Relaxed crystal structures

NaBa2NpO6 (Fm-3m), relaxed in r2SCAN:
{"group": "Fm-3m", "cell": {"a": 8.555}, "sites": [["Ba", "8c", 0.25, 0.25, 0.25], ["Na", "4b", 0.5, 0.5, 0.5], ["Np", "4a", 0, 0, 0], ["O", "24e", 0.2343, 0, 0]]}

Cs2BaPuO6 (Fm-3m), relaxed in r2SCAN:
{"group": "Fm-3m", "cell": {"a": 9.238}, "sites": [["Cs", "8c", 0.25, 0.25, 0.25], ["Ba", "4b", 0.5, 0.5, 0.5], ["Pu", "4a", 0, 0, 0], ["O", "24e", 0.2129, 0, 0]]}

CsBa2NpO6 (P21), relaxed in r2SCAN:
{"group": "P2_1", "cell": {"a": 6.413, "b": 6.399, "c": 9.202, "beta": 90.87}, "sites": [["Cs", "2a", 0.7339, 0.01, 0.002], ["Ba", "2a", 0.7463, 0.975, 0.5006], ["Ba", "2a", 0.7653, 0.4994, 0.769], ["Np", "2a", 0.255, 0.0025, 0.7252], ["O", "2a", 0.4402, 0.2552, 0.7501], ["O", "2a", 0.0598, 0.7572, 0.6839], ["O", "2a", 0.5034, 0.8111, 0.7441], ["O", "2a", 0.0098, 0.1974, 0.6858], ["O", "2a", 0.2061, 0.9932, 0.9397], ["O", "2a", 0.3204, 0.0203, 0.5122]]}

CsBa2NpO6 (Pc), no spin, relaxed in r2SCAN:
{"group": "Pn", "cell": {"a": 6.416, "b": 6.52, "c": 9.066, "beta": 90.53}, "sites": [["Cs", "2a", 0.997, 0.7629, 0.25], ["Ba", "2a", 0.0111, 0.7042, 0.753], ["Ba", "2a", -0.0016, 0.2314, -0.0002], ["Np", "2a", 0.4988, 0.7457, -0.0036], ["O", "2a", 0.6661, 0.9996, 0.0499], ["O", "2a", 0.2948, 0.5148, 0.9554], ["O", "2a", 0.7337, 0.542, 0.0229], ["O", "2a", 0.2481, 0.9241, 0.9521], ["O", "2a", 0.4467, 0.7058, 0.2137], ["O", "2a", 0.5947, 0.7656, 0.7834]]}

Ba2ThO4 (P21/c), no spin, relaxed in r2SCAN:
{"group": "P2_1/c", "cell": {"a": 7.604, "b": 6.453, "c": 6.4, "beta": 116.38}, "sites": [["Th", "2a", 0, 0, 0], ["Ba", "4e", 0.6923, 0.0136, 0.3692], ["O", "4e", 0.3283, 0.9141, 0.2068], ["O", "4e", 0.0571, 0.2893, 0.2398]]}

Cs2Ba2U2O9 (P-3m1), relaxed in r2SCAN:
{"group": "P-3m1", "cell": {"a": 6.308, "c": 8.131}, "sites": [["Ba", "1a", 0, 0, 0], ["Cs", "2d", "1/3", "2/3", 0.6579], ["Ba", "1b", 0, 0, 0.5], ["U", "2d", "1/3", "2/3", 0.1495], ["O", "3e", 0.5, 0, 0], ["O", "6i", 0.1778, 0.8222, 0.2812]]}

Cs2Ba2U2O9 (C2), no spin, relaxed in r2SCAN:
{"group": "C2", "cell": {"a": 10.911, "b": 6.308, "c": 8.115, "beta": 90.32}, "sites": [["Cs", "4c", 0.1667, 0, 0.3438], ["Ba", "2a", 0, 0.5026, 0], ["Ba", "2b", 0, 0.4949, 0.5], ["U", "4c", 0.1669, 0.9971, 0.8509], ["O", "2a", 0, 0.9688, 0], ["O", "4c", 0.088, 0.2498, 0.7381], ["O", "4c", 0.091, 0.788, 0.6976], ["O", "4c", 0.1773, 0.5088, 0.2798], ["O", "4c", 0.2466, 0.7189, 0.9837]]}

Cs2Ba2U2O9 (P1), no spin, relaxed in r2SCAN:
{"group": "P1", "cell": {"a": 6.54, "b": 6.506, "c": 7.686, "alpha": 91.2, "beta": 89.04, "gamma": 121.15}, "sites": [["Cs", "1a", 0, 0, 0], ["Ba", "1a", -0.0039, 0.0056, 0.4921], ["Ba", "1a", 0.3196, 0.7141, 0.649], ["Cs", "1a", 0.6639, 0.3383, 0.3336], ["U", "1a", 0.3321, 0.6675, 0.1529], ["U", "1a", 0.6685, 0.332, 0.8439], ["O", "1a", 0.0163, 0.5014, 0.9872], ["O", "1a", 0.5133, 0.5061, 0.9825], ["O", "1a", 0.4842, -0.0161, -0.0036], ["O", "1a", 0.1877, 0.8039, 0.3206], ["O", "1a", 0.6103, 0.8134, 0.315], ["O", "1a", 0.1889, 0.3828, 0.3058], ["O", "1a", 0.7806, 0.1501, 0.7011], ["O", "1a", 0.3746, 0.1665, 0.6923], ["O", "1a", 0.8517, 0.6163, 0.685]]}

Rb2Ba2U2O9 (C2), relaxed in r2SCAN:
{"group": "C2", "cell": {"a": 10.81, "b": 6.257, "c": 8.032, "beta": 90.54}, "sites": [["Rb", "4c", 0.1645, 0, 0.3341], ["Ba", "2a", 0, 0.5057, 0], ["Ba", "2b", 0, 0.4982, 0.5], ["U", "4c", 0.168, 1.002, 0.8485], ["O", "2a", 0, 0.9619, 0], ["O", "4c", 0.0901, 0.2657, 0.7443], ["O", "4c", 0.0944, 0.8102, 0.6786], ["O", "4c", 0.1733, 0.5274, 0.2778], ["O", "4c", 0.2479, 0.7095, 0.9711]]}

FrBa2NpO6 (P-1), no spin, relaxed in r2SCAN:
{"group": "P-1", "cell": {"a": 6.475, "b": 6.505, "c": 9.099, "alpha": 89.05, "beta": 91.42, "gamma": 90.16}, "sites": [["Np", "1d", 0.5, 0, 0], ["Np", "1g", 0, 0.5, 0.5], ["Ba", "1c", 0, 0.5, 0], ["Ba", "1f", 0.5, 0, 0.5], ["Fr", "2i", 1.001, 0.0088, 0.2517], ["Ba", "2i", 0.5057, 0.5223, 0.2463], ["O", "2i", 0.6709, 0.2661, 0.0391], ["O", "2i", 0.7375, 0.8083, 0.0044], ["O", "2i", 0.4717, 0.9431, 0.2164], ["O", "2i", 0.7803, 0.7128, 0.4594], ["O", "2i", 0.7662, 0.3021, 0.45], ["O", "2i", 0.0879, 0.5114, 0.2866]]}

FrBa2NpO6 (P21), no spin, relaxed in r2SCAN:
{"group": "P2_1", "cell": {"a": 6.439, "b": 6.415, "c": 9.236, "beta": 90.81}, "sites": [["Fr", "2a", 0.7347, 0.01, 0.0019], ["Ba", "2a", 0.7449, 0.9835, 0.5004], ["Ba", "2a", 0.7654, 0.5031, 0.7683], ["Np", "2a", 0.2549, 0.0057, 0.7222], ["O", "2a", 0.4478, 0.2526, 0.7431], ["O", "2a", 0.0539, 0.7653, 0.6836], ["O", "2a", 0.4971, 0.8071, 0.7381], ["O", "2a", 0.0147, 0.2063, 0.6852], ["O", "2a", 0.2125, 0.9995, 0.9367], ["O", "2a", 0.3161, 0.0202, 0.5101]]}

CsBaPaO4 (I4mm), relaxed in PBEsol:
{"group": "I4mm", "cell": {"a": 4.441, "c": 13.734}, "sites": [["Pa", "2a", 0, 0, 0], ["Ba", "2a", 0, 0, 0.3496], ["Cs", "2a", 0, 0, 0.6491], ["O", "2a", 0, 0, 0.1517], ["O", "2a", 0, 0, 0.8493], ["O", "4b", 0, 0.5, 0.9825]]}
